Relaxed point defects in MgZn2Te3 (Cc)

Each is one defect in a periodic cell, named by the atoms that it adds and removes. Nearby atoms may have rearranged, and its site needn't be the most stable one. Unless it was free, the lattice is the bulk crystal's, which may come from another functional.

One interstitial N atom (Mg12NTe36Zn24, net moment 1 μB), relaxed in r2SCAN+rVV10 with the lattice free:
73
Lattice="-8.9011 -6.5584 -7.1216 0.0263 -13.216 0.0586 -4.9816 -13.2695 14.3352" pbc="T T T"
Zn -8.897 -9.886 -7.079
Mg -8.894 -18.704 -7.002
Zn -10.025 -16.198 -3.585
Zn -10.111 -12.052 -3.559
Zn -6.31 -5.5 -3.557
Mg -6.298 -14.338 -3.478
Zn -6.279 -9.862 -3.546
Mg -10.065 -20.909 -3.174
Te -7.61 -12 -2.738
Te -3.814 -5.384 -2.722
Te -7.634 -16.616 -2.571
Te -3.805 -10.006 -2.609
Te -7.408 -7.692 -2.587
Te -3.673 -14.287 -2.53
Mg -11.282 -18.901 -0.028
Mg -7.646 -12.06 0.014
Zn -3.77 -9.945 0.038
Mg -3.78 -5.474 0.04
Zn -7.514 -20.902 0.109
Zn -7.563 -16.56 0.095
Zn -11.367 -14.357 0.086
Zn -3.689 -14.306 0.133
Te -8.859 -14.403 0.887
Te -5.015 -12.119 0.915
Te -1.248 -9.771 0.894
Te -5.043 -7.802 0.885
Te -1.146 -5.54 0.923
Te -8.893 -22.997 1.004
Te -8.707 -18.736 1.036
Te -5.066 -16.407 0.989
Te -1.229 -14.451 1.059
Zn -12.598 -16.529 3.552
Zn -5.003 -16.471 3.631
Mg -8.82 -14.342 3.649
Zn -5.287 -12.037 3.563
Zn -12.599 -25.339 3.679
Zn -8.884 -23.047 3.653
Mg -5.01 -20.936 3.694
Zn -8.793 -18.72 3.669
Te -2.631 -11.855 3.718
Te -10.098 -25.234 4.494
Te -6.298 -18.61 4.494
Te -10.133 -16.619 4.549
Te -10.023 -20.878 4.597
Te -2.539 -16.669 4.577
Te -6.189 -14.289 4.573
Te -6.443 -9.938 4.557
Te -2.411 -7.634 4.556
N -1.934 -12.977 5.25
Zn -13.804 -27.511 7.18
Zn -10.041 -20.951 7.241
Zn -10.084 -16.592 7.204
Zn -2.491 -16.646 7.22
Zn -6.274 -14.345 7.231
Mg -10.051 -25.324 7.256
Zn -6.236 -23.217 7.271
Mg -6.262 -18.721 7.253
Te -3.724 -9.992 7.995
Te -11.332 -27.648 8.085
Te -11.366 -23.052 8.146
Te -7.534 -21.053 8.063
Te -11.251 -18.769 8.141
Te -7.598 -16.45 8.135
Te -3.797 -14.521 8.073
Te -7.433 -25.381 8.195
Te -3.638 -18.83 8.163
Zn -7.472 -25.391 10.842
Mg -7.505 -20.982 10.821
Zn -7.502 -16.503 10.791
Mg -3.746 -14.399 10.819
Te -5.008 -12.069 11.618
Te -4.854 -20.993 11.664
Te -5.025 -16.685 11.726
